Relaxed structures from a DFT study of interstitial B in C (Fd-3m)

They can include metastable forms and reference structures, such as a clean host or a free molecule. Learned potentials proposed many of the starting structures, and made any amorphous part.

A periodic cell (BC256, net moment 1 μB), relaxed in DD-r2SCAN (17.3% exact exchange):
257
Lattice="-7.0916 7.0916 7.0916 7.0916 -7.0916 7.0916 7.0916 7.0916 -7.0916" pbc="T T T"
C 6.208 6.201 -6.201
C 7.097 5.314 -5.315
C 5.32 7.088 -5.316
C 5.318 5.313 -3.551
C 7.09 3.547 -3.54
C 10.499 3.681 -3.285
C 6.204 2.658 -2.656
C 4.43 4.423 -2.668
C 6.203 6.201 -2.668
C 4.432 7.973 -2.673
C 7.96 4.437 -2.639
C 9.664 2.687 -2.539
C 3.544 1.771 -1.772
C 7.086 1.775 -1.764
C 1.772 3.544 -1.771
C 5.316 3.541 -1.774
C 3.545 5.303 -1.79
C 7.081 5.321 -1.769
C 5.32 7.08 -1.795
C 3.544 8.859 -1.793
C 10.606 1.767 -1.718
C 8.804 3.556 -1.699
C 2.658 0.884 -0.884
C 6.202 0.885 -0.885
C 9.735 0.884 -0.855
C 0.898 2.659 -0.868
C 4.43 2.656 -0.886
C 2.659 4.428 -0.891
C 6.197 4.427 -0.884
C 4.431 6.178 -0.92
C 2.656 7.967 -0.912
C 7.944 2.663 -0.845
C 3.546 7.048 -0.058
C 0.001 -0.001 0.006
C 7.089 -0.001 0.001
C 10.633 -0.005 0.015
C 1.78 1.772 0.01
C 5.314 1.77 0.003
C 8.848 1.771 0.024
C 3.545 3.543 0
C 7.07 3.544 0.022
C 0.005 3.55 0.015
C 1.772 5.315 -0.003
C 5.315 5.308 -0.011
C 0.001 7.094 0.001
C 1.761 8.861 -0.029
C 0.005 10.636 0.001
C 4.438 7.901 0.78
C 2.652 9.741 0.83
C 9.749 -0.89 0.892
C 0.891 0.883 0.891
C 4.431 0.882 0.888
C 7.968 0.883 0.898
C 11.523 0.884 0.895
C -0.884 2.66 0.895
C 2.664 2.657 0.891
C 6.192 2.658 0.898
C 9.743 2.66 0.901
C 0.89 4.434 0.892
C 4.43 4.429 0.884
C 7.968 4.434 0.9
C -0.884 6.215 0.898
C 2.662 6.198 0.874
C 6.206 6.192 0.871
C 0.889 7.981 0.882
C -0.882 9.752 0.888
C 0.898 11.518 0.891
C 3.546 8.773 1.593
C 5.32 7.072 1.737
C 1.777 -0.006 1.777
C 5.316 -0.006 1.774
C 8.858 -0.005 1.776
C 0.003 1.772 1.775
C 3.548 1.771 1.775
C 7.083 1.77 1.78
C 10.634 1.771 1.778
C -1.772 3.549 1.778
C 1.777 3.546 1.774
C 5.312 3.545 1.778
C 8.858 3.547 1.781
C 0.005 5.325 1.776
C 3.546 5.318 1.769
C 7.087 5.318 1.775
C -1.77 7.1 1.78
C 1.781 7.097 1.768
C 0.005 8.867 1.774
C -1.771 10.635 1.775
C 1.792 10.624 1.786
C 2.686 7.991 2.647
C 2.65 -2.651 2.706
C 0.883 -0.883 2.665
C 4.431 -0.893 2.665
C 7.972 -0.894 2.659
C 11.524 -0.891 2.657
C -0.886 0.886 2.658
C 2.662 0.884 2.66
C 6.199 0.882 2.662
C 9.746 0.883 2.659
C -2.661 2.66 2.659
C 0.891 2.659 2.657
C 4.432 2.659 2.661
C 7.972 2.659 2.663
C -0.883 4.437 2.659
C 2.662 4.433 2.658
C 6.2 4.434 2.661
C -2.659 6.211 2.663
C 0.893 6.211 2.659
C 4.433 6.206 2.653
C -0.883 7.984 2.662
C -2.659 9.752 2.661
C 0.892 9.752 2.665
C -0.885 11.521 2.66
C 8.863 -1.775 3.543
C -0.001 0.001 3.542
C 7.084 -0.006 3.545
C 10.636 -0.004 3.54
C -1.772 1.772 3.539
C 1.779 1.773 3.541
C 5.316 1.772 3.547
C 8.859 1.77 3.543
C 0.004 3.547 3.539
C 3.55 3.547 3.543
C 7.087 3.547 3.546
C -1.771 5.324 3.543
C 1.775 5.32 3.543
C 5.317 5.322 3.545
C -3.547 7.096 3.546
C 0.006 7.099 3.545
C -1.772 8.867 3.547
C 7.094 -3.546 3.551
C 1.757 -1.758 3.563
C 5.295 -1.782 3.558
C 3.544 0.001 3.552
C 3.545 7.09 3.55
C 1.781 8.888 3.558
C 9.748 -4.434 4.432
C 7.98 -2.655 4.43
C 6.2 -0.892 4.436
C 9.749 -0.892 4.423
C 0.89 0.888 4.424
C 4.433 0.888 4.435
C 7.972 0.882 4.427
C -0.882 2.66 4.419
C 2.669 2.661 4.424
C 6.202 2.66 4.431
C 9.747 2.658 4.423
C -2.659 4.436 4.423
C 0.892 4.434 4.423
C 4.433 4.435 4.432
C 7.973 4.435 4.429
C -0.883 6.211 4.427
C 2.655 6.204 4.43
C 6.197 6.212 4.434
C -2.66 7.981 4.431
C 0.892 7.983 4.436
C 6.247 -4.39 4.493
C 2.654 -0.869 4.452
C 4.39 7.937 4.491
C 4.402 -2.572 4.553
C 7.106 -5.307 5.347
C 7.089 -1.773 5.324
C 1.77 0.01 5.323
C 5.316 0.005 5.327
C 8.859 -0.005 5.306
C 0.011 1.772 5.296
C 3.55 1.776 5.317
C 7.086 1.773 5.313
C -1.768 3.547 5.299
C 1.788 3.546 5.301
C 5.32 3.547 5.319
C 8.86 3.547 5.308
C -3.547 5.323 5.308
C 0.005 5.323 5.306
C 3.548 5.319 5.32
C 7.09 5.322 5.318
C -1.773 7.096 5.313
C 1.772 7.094 5.324
C 5.307 7.079 5.346
C 5.325 -3.515 5.374
C 3.535 -1.712 5.393
C 6.204 -6.204 6.218
C 4.427 -4.427 6.234
C 2.641 -2.642 6.248
C 6.207 -2.643 6.237
C 0.884 -0.885 6.207
C 4.429 -0.852 6.247
C 7.977 -0.886 6.204
C -0.874 0.874 6.169
C 2.665 0.894 6.207
C 6.206 0.89 6.206
C -2.654 2.653 6.172
C 0.914 2.661 6.171
C 4.435 2.662 6.206
C 7.971 2.658 6.191
C -4.435 4.434 6.188
C -0.875 4.436 6.179
C 2.664 4.433 6.201
C 6.207 4.433 6.208
C -6.206 6.206 6.207
C -2.659 6.211 6.192
C 0.886 6.206 6.204
C 4.432 6.194 6.223
C -1.751 1.751 7.027
C 0.044 3.545 7.033
C 5.318 -5.318 7.106
C 3.539 -3.539 7.115
C 1.763 -1.764 7.114
C 5.32 -1.756 7.116
C 0.003 -0.003 7.08
C 3.547 0.021 7.114
C 1.784 1.776 7.08
C 5.321 1.777 7.095
C -3.547 3.546 7.052
C 3.549 3.547 7.091
C -5.315 5.314 7.091
C -1.769 5.33 7.063
C 1.776 5.32 7.089
C 5.319 5.312 7.101
C -3.544 7.086 7.092
C -0.808 2.652 7.87
C -2.649 4.438 7.922
C 4.431 -2.652 7.993
C 2.658 -0.877 7.992
C 0.9 0.886 7.962
C 4.433 0.899 7.99
C 2.663 2.662 7.976
C 0.893 4.429 7.965
C 4.434 4.428 7.982
C -4.427 6.193 7.983
C -0.89 6.202 7.974
C -1.679 3.542 8.682
C 0.02 1.771 8.828
C 3.544 -1.767 8.873
C 1.773 0.004 8.867
C 3.547 1.779 8.869
C 1.774 3.545 8.86
C -3.532 5.299 8.879
C -0.006 5.31 8.859
C 3.545 5.314 8.866
C -2.546 2.545 9.228
C -0.88 0.88 9.692
C 0.886 2.658 9.744
C -0.899 4.404 9.738
C 2.658 4.429 9.749
C 2.656 -2.656 9.754
C 0.883 -0.883 9.752
C 2.658 0.891 9.753
C -2.784 2.802 10.424
C 3.544 -3.544 10.634
C 1.769 -1.769 10.637
C -0.007 0.007 10.627
C 1.77 1.774 10.637
C 3.545 3.541 10.635
B -1.734 1.735 10.74
C 2.656 -0.882 11.521
C 0.88 0.894 11.525
C 1.769 0.002 12.41

A periodic cell (BC256, charge +1), relaxed in r2SCAN:
257
Lattice="-7.1201 7.1201 7.1201 7.1201 -7.1201 7.1201 7.1201 7.1201 -7.1201" pbc="T T T"
C 5.341 7.119 -5.341
C 4.45 6.228 -4.451
C 6.226 4.446 -4.447
C 3.56 3.558 -3.558
C 7.115 3.563 -3.559
C 5.339 5.339 -3.56
C 3.563 7.12 -3.562
C 7.116 7.12 -3.56
C 2.671 2.675 -2.666
C 6.228 2.67 -2.669
C 9.752 2.719 -2.675
C 4.45 4.451 -2.669
C 7.996 4.464 -2.67
C 2.675 6.233 -2.671
C 6.225 6.232 -2.67
C 4.452 8.009 -2.67
C 2.68 9.778 -2.671
C 3.559 1.781 -1.779
C 7.119 1.781 -1.78
C 10.624 1.862 -1.789
C 1.799 3.587 -1.778
C 5.339 3.56 -1.78
C 8.879 3.587 -1.781
C 3.566 5.346 -1.779
C 7.112 5.346 -1.78
C 1.784 7.12 -1.781
C 5.339 7.121 -1.78
C 3.565 8.895 -1.781
C 1.797 10.655 -1.78
C 2.67 0.893 -0.889
C 0.925 2.719 -0.885
C 4.45 2.67 -0.891
C 8.007 2.675 -0.893
C 2.681 4.464 -0.889
C 6.228 4.451 -0.89
C 0.894 6.235 -0.889
C 4.453 6.232 -0.89
C 8.003 6.233 -0.888
C 2.674 8.007 -0.89
C 6.225 8.009 -0.889
C 0.898 9.771 -0.889
C 2.671 11.566 -0.892
C 0.005 0.014 0.006
C 1.787 1.79 0.002
C 5.34 1.775 -0.006
C 8.903 1.782 -0.003
C 0.008 3.589 0.01
C 3.562 3.563 -0.001
C 7.118 3.558 -0.002
C 1.785 5.348 0.002
C 5.339 5.339 0
C 0 7.12 0.002
C 3.562 7.12 0.001
C 7.115 7.12 0.003
C 1.783 8.893 0
C 0.009 10.648 0.01
C 1.778 12.457 0
C 2.667 -0.887 0.887
C 0.899 0.894 0.9
C 4.449 0.887 0.885
C 8.014 0.887 0.884
C 11.585 0.896 0.887
C -0.886 2.719 0.927
C 2.674 2.672 0.892
C 6.23 2.658 0.88
C 9.791 2.674 0.888
C 4.451 4.446 0.888
C 8.009 4.448 0.889
C 0.895 4.464 0.896
C -0.89 6.235 0.895
C 2.672 6.233 0.892
C 6.228 6.228 0.891
C 0.889 8.007 0.891
C 4.448 8.013 0.89
C -0.89 9.771 0.899
C 2.667 9.793 0.886
C 0.889 11.565 0.89
C 3.557 -1.772 1.774
C 7.121 -1.774 1.775
C 1.781 0.002 1.782
C 5.34 0 1.775
C 8.906 -0.001 1.773
C 0 1.79 1.789
C 3.559 1.773 1.776
C 7.123 1.772 1.774
C 10.682 1.782 1.776
C 5.339 3.535 1.763
C -1.78 3.587 1.801
C 1.78 3.562 1.781
C 8.9 3.558 1.779
C 0.001 5.348 1.787
C 3.559 5.337 1.781
C 7.116 5.332 1.777
C -1.782 7.12 1.786
C 1.777 7.122 1.778
C 5.337 7.119 1.782
C -0.001 8.893 1.785
C 3.557 8.91 1.772
C -1.781 10.655 1.798
C 1.778 10.682 1.779
C -0.001 12.457 1.78
C 6.231 4.406 2.64
C 2.663 -2.656 2.664
C 6.231 -2.653 2.662
C 9.789 -2.672 2.672
C 0.886 -0.887 2.669
C 4.448 -0.885 2.666
C 8.015 -0.888 2.665
C -0.89 0.893 2.671
C 2.669 0.887 2.67
C 6.232 0.884 2.665
C 9.795 0.887 2.665
C -2.668 2.675 2.672
C 0.89 2.672 2.675
C 4.448 2.651 2.661
C 8.015 2.657 2.664
C 2.669 4.445 2.671
C -0.891 4.464 2.683
C -2.673 6.233 2.676
C 0.89 6.233 2.674
C 4.455 6.225 2.671
C 8.002 6.224 2.677
C -0.891 8.007 2.676
C 2.659 8.015 2.66
C 6.213 8.016 2.674
C -2.672 9.778 2.681
C 0.884 9.793 2.669
C 5.329 5.251 3.51
C 3.55 -3.531 3.551
C 7.126 -3.534 3.553
C 1.772 -1.772 3.558
C 5.339 -1.769 3.556
C 8.905 -1.774 3.558
C 3.557 0 3.559
C 7.123 -0.001 3.556
C -1.781 1.781 3.56
C 1.774 1.773 3.561
C 5.34 1.767 3.556
C 8.906 1.772 3.556
C 3.549 3.528 3.551
C 7.126 3.533 3.553
C -3.559 3.558 3.562
C -0.002 3.563 3.564
C -1.781 5.346 3.568
C 1.78 5.337 3.56
C 8.902 5.332 3.564
C -3.564 7.12 3.565
C -0.001 7.12 3.564
C 3.553 7.134 3.554
C 7.1 7.113 3.579
C -1.782 8.895 3.567
C 1.77 8.91 3.559
C 4.346 8.197 4.347
C 6.24 -4.399 4.439
C 4.445 -2.65 4.447
C 8.018 -2.653 4.449
C 2.664 -0.885 4.449
C 6.231 -0.885 4.448
C 4.448 0.884 4.449
C 8.014 0.884 4.447
C 6.233 2.649 4.447
C 2.66 2.651 4.449
C 4.433 4.39 4.434
C 8.039 4.406 4.448
C 6.275 6.04 4.405
C 0.888 8.013 4.449
C 0.884 0.887 4.45
C -0.892 2.67 4.451
C 0.886 4.446 4.453
C -2.671 4.451 4.452
C -4.452 6.228 4.452
C -0.891 6.232 4.454
C 2.669 6.225 4.456
C -2.672 8.009 4.454
C 7.174 -5.258 5.35
C 5.339 -3.529 5.34
C 3.554 -1.769 5.341
C 7.124 -1.769 5.34
C 1.774 0 5.341
C 5.339 -0.001 5.34
C -0.007 1.775 5.341
C 3.554 1.767 5.341
C 7.124 1.767 5.34
C 1.761 3.535 5.34
C 5.339 3.525 5.34
C -1.781 3.56 5.34
C -3.561 5.339 5.34
C -0.001 5.339 5.341
C 3.508 5.251 5.331
C 5.339 6.483 5.34
C -5.342 7.119 5.342
C -1.781 7.121 5.34
C 1.78 7.119 5.338
B 5.339 7.806 5.34
C 7.17 5.251 5.35
C 4.437 -4.399 6.242
C 2.66 -2.653 6.232
C 6.233 -2.65 6.234
C 4.447 -0.885 6.233
C 2.663 0.884 6.233
C 6.23 0.884 6.231
C 4.445 2.649 6.234
C -2.67 2.67 6.229
C 0.878 2.658 6.231
C 2.639 4.406 6.233
C 6.245 4.39 6.247
C -0.892 4.451 6.229
C -2.671 6.232 6.227
C 0.89 6.228 6.229
C 8.009 6.225 6.225
C -0.89 8.009 6.227
C 2.673 8.016 6.215
C 6.332 -6.044 6.334
C 4.403 6.04 6.276
C 3.552 -3.534 7.128
C 1.773 -1.774 7.123
C 5.339 -1.769 7.125
C 3.554 -0.001 7.125
C -1.782 1.781 7.12
C 1.772 1.772 7.124
C 5.338 1.767 7.125
C 3.552 3.533 7.128
C -3.56 3.563 7.117
C -0.003 3.558 7.119
C -1.781 5.346 7.113
C 1.776 5.332 7.117
C -3.562 7.12 7.117
C 0.001 7.12 7.116
C 3.578 7.113 7.101
C 5.348 -5.258 7.175
C 5.349 5.251 7.171
C 4.447 -2.653 8.019
C 2.663 -0.888 8.016
C 0.883 0.887 8.015
C 4.446 0.884 8.016
C -0.894 2.675 8.008
C 2.663 2.657 8.016
C 0.887 4.448 8.011
C 4.447 4.406 8.041
C -2.671 4.464 7.998
C -0.889 6.233 8.005
C 2.676 6.224 8.004
C 6.223 6.225 8.01
C 3.557 -1.774 8.906
C 1.772 -0.001 8.908
C -0.004 1.782 8.904
C 3.555 1.772 8.907
C -1.783 3.587 8.88
C 1.778 3.558 8.901
C 3.562 5.332 8.903
C 2.671 -2.672 9.79
C 2.664 0.887 9.797
C -2.676 2.719 9.754
C 0.887 2.674 9.793
C -1.79 1.862 10.626
C 1.775 1.782 10.684
C 0.885 0.896 11.586

A periodic cell (BC256, net moment 1 μB), relaxed in r2SCAN:
257
Lattice="-7.1201 7.1201 7.1201 7.1201 -7.1201 7.1201 7.1201 7.1201 -7.1201" pbc="T T T"
C 6.233 6.226 -6.226
C 7.125 5.336 -5.336
C 5.341 7.116 -5.337
C 7.119 3.561 -3.554
C 5.34 5.334 -3.565
C 6.229 2.669 -2.667
C 4.448 4.44 -2.678
C 6.228 6.226 -2.678
C 4.45 8.005 -2.684
C 7.992 4.455 -2.65
C 9.703 2.699 -2.549
C 3.558 1.778 -1.779
C 7.115 1.782 -1.771
C 1.78 3.558 -1.778
C 5.337 3.555 -1.781
C 3.559 5.325 -1.797
C 7.11 5.342 -1.776
C 5.341 7.109 -1.802
C 3.558 8.895 -1.8
C 10.648 1.773 -1.724
C 8.84 3.57 -1.706
C 2.669 0.888 -0.887
C 6.227 0.889 -0.889
C 9.774 0.888 -0.858
C 0.901 2.67 -0.872
C 4.447 2.667 -0.89
C 2.67 4.445 -0.894
C 6.222 4.444 -0.888
C 4.448 6.203 -0.923
C 2.666 7.999 -0.917
C 7.976 2.674 -0.849
C 3.561 7.076 -0.058
C 0.001 -0.001 0.006
C 7.117 -0.001 0.001
C 10.676 -0.005 0.016
C 1.787 1.78 0.01
C 5.336 1.778 0.003
C 8.883 1.778 0.024
C 0.005 3.564 0.016
C 3.559 3.557 0
C 7.099 3.558 0.022
C 1.779 5.337 -0.003
C 5.337 5.329 -0.011
C 0.001 7.123 0.001
C 1.768 8.896 -0.029
C 0.005 10.679 0.001
C 4.456 7.933 0.782
C 2.662 9.78 0.831
C 9.788 -0.894 0.896
C 0.894 0.887 0.894
C 4.448 0.886 0.892
C 8 0.887 0.901
C 11.569 0.887 0.899
C -0.888 2.671 0.899
C 2.674 2.668 0.894
C 6.217 2.669 0.902
C 9.783 2.671 0.905
C 4.448 4.447 0.888
C 0.894 4.452 0.896
C 8 4.452 0.904
C -0.887 6.24 0.901
C 2.673 6.223 0.877
C 6.23 6.217 0.875
C 0.892 8.013 0.885
C -0.886 9.792 0.892
C 0.902 11.565 0.895
C 3.562 8.81 1.597
C 5.342 7.101 1.745
C 1.784 -0.006 1.784
C 5.337 -0.005 1.782
C 8.893 -0.005 1.784
C 0.003 1.779 1.783
C 3.562 1.778 1.782
C 7.111 1.777 1.787
C 10.677 1.779 1.786
C -1.779 3.563 1.786
C 1.784 3.561 1.782
C 5.334 3.559 1.785
C 8.894 3.561 1.789
C 0.005 5.347 1.784
C 3.56 5.339 1.776
C 7.115 5.339 1.782
C -1.777 7.129 1.787
C 1.788 7.126 1.775
C 0.005 8.903 1.782
C -1.778 10.678 1.782
C 1.799 10.666 1.793
C 2.662 -2.662 2.716
C 0.887 -0.887 2.676
C 4.449 -0.896 2.676
C 8.004 -0.897 2.669
C 11.57 -0.895 2.668
C -0.889 0.889 2.668
C 2.673 0.888 2.67
C 6.224 0.886 2.673
C 9.785 0.886 2.67
C -2.671 2.671 2.67
C 0.894 2.67 2.668
C 4.449 2.669 2.672
C 8.003 2.669 2.673
C -0.886 4.454 2.67
C 2.673 4.451 2.668
C 6.225 4.452 2.672
C -2.669 6.236 2.673
C 0.897 6.236 2.669
C 4.451 6.231 2.663
C -0.886 8.016 2.673
C 2.697 8.023 2.658
C -2.67 9.791 2.672
C 0.896 9.791 2.676
C -0.888 11.567 2.67
C 7.122 -3.56 3.565
C 1.765 -1.765 3.577
C 5.316 -1.788 3.572
C 8.899 -1.782 3.557
C -0.001 0.001 3.556
C 3.558 0.001 3.566
C 7.113 -0.006 3.56
C 10.678 -0.004 3.554
C -1.779 1.779 3.553
C 1.786 1.78 3.555
C 5.338 1.779 3.561
C 8.894 1.777 3.557
C 0.004 3.562 3.554
C 3.564 3.561 3.558
C 7.115 3.561 3.56
C -1.778 5.346 3.557
C 1.782 5.341 3.557
C 5.338 5.343 3.56
C -3.561 7.125 3.56
C 0.006 7.127 3.56
C 3.56 7.118 3.565
C -1.779 8.902 3.561
C 1.788 8.924 3.572
C 3.426 -3.426 3.82
C 8.012 -2.666 4.448
C 9.788 -0.896 4.44
C 0.894 0.892 4.442
C 8.004 0.886 4.445
C -0.885 2.67 4.436
C 2.679 2.672 4.442
C 6.227 2.67 4.449
C 9.786 2.669 4.441
C -2.669 4.454 4.441
C 0.895 4.452 4.44
C 8.005 4.453 4.447
C -0.886 6.236 4.445
C 2.665 6.228 4.448
C -2.67 8.013 4.449
C 9.788 -4.451 4.45
C 6.272 -4.408 4.511
C 2.665 -0.872 4.47
C 6.225 -0.895 4.454
C 4.451 0.891 4.453
C 4.451 4.452 4.45
C 6.222 6.236 4.452
C 0.895 8.015 4.454
C 4.407 7.968 4.511
C 4.421 -2.583 4.571
C 7.118 -1.779 5.346
C 1.777 0.01 5.344
C 5.337 0.005 5.349
C 8.895 -0.005 5.328
C 0.011 1.779 5.318
C 3.565 1.783 5.339
C 7.115 1.78 5.334
C -1.775 3.562 5.32
C 1.795 3.561 5.323
C 5.341 3.562 5.341
C 8.895 3.561 5.329
C -3.561 5.345 5.329
C 0.005 5.345 5.328
C 3.562 5.34 5.342
C 7.118 5.343 5.34
C -1.78 7.125 5.334
C 1.779 7.122 5.346
C 7.134 -5.328 5.368
C 5.347 -3.529 5.396
C 3.55 -1.72 5.414
C 5.328 7.106 5.368
C 6.229 -6.229 6.243
C 0.888 -0.888 6.232
C 8.009 -0.89 6.228
C -0.878 0.878 6.194
C 2.675 0.898 6.232
C 6.231 0.893 6.231
C -2.664 2.664 6.196
C 0.917 2.672 6.197
C 4.453 2.673 6.231
C 8.003 2.669 6.216
C -4.453 4.452 6.212
C -0.879 4.454 6.203
C 2.674 4.45 6.226
C 6.232 4.451 6.233
C -6.231 6.23 6.231
C -2.669 6.237 6.216
C 0.89 6.231 6.228
C 4.45 6.219 6.249
C 4.445 -4.445 6.259
C 2.652 -2.652 6.273
C 6.232 -2.654 6.262
C 4.446 -0.856 6.271
C 5.339 -5.339 7.135
C 3.553 -3.553 7.143
C 1.771 -1.771 7.142
C 5.342 -1.763 7.145
C 0.003 -0.003 7.109
C 3.562 0.021 7.142
C -1.758 1.758 7.054
C 1.791 1.783 7.109
C 5.342 1.784 7.123
C -3.561 3.561 7.079
C 0.043 3.559 7.062
C 3.563 3.561 7.12
C -5.336 5.336 7.12
C 1.783 5.341 7.117
C 5.34 5.333 7.13
C -1.776 5.352 7.091
C -3.559 7.115 7.121
C -0.813 2.664 7.902
C 4.449 -2.663 8.025
C 2.668 -0.88 8.024
C 0.903 0.89 7.995
C 4.451 0.903 8.022
C 2.673 2.672 8.008
C 0.897 4.447 7.998
C 4.452 4.446 8.014
C -2.66 4.458 7.951
C -4.445 6.218 8.015
C -0.893 6.228 8.005
C -1.69 3.558 8.717
C 3.559 -1.774 8.909
C 1.78 0.005 8.902
C 0.019 1.778 8.865
C 3.561 1.786 8.905
C 1.781 3.56 8.896
C -3.546 5.321 8.914
C -0.006 5.332 8.895
C 3.559 5.335 8.902
C -2.56 2.56 9.263
C -0.884 0.884 9.733
C 2.666 -2.667 9.793
C 0.887 -0.887 9.791
C 2.668 0.895 9.792
C 0.889 2.669 9.784
C -0.903 4.422 9.778
C 2.669 4.447 9.789
C -2.799 2.799 10.469
C 3.558 -3.558 10.676
C 1.776 -1.776 10.679
C -0.007 0.007 10.67
C 1.777 1.782 10.68
C 3.559 3.556 10.678
B -1.742 1.742 10.786
C 2.667 -0.885 11.567
C 0.884 0.897 11.572
C 1.777 0.002 12.46
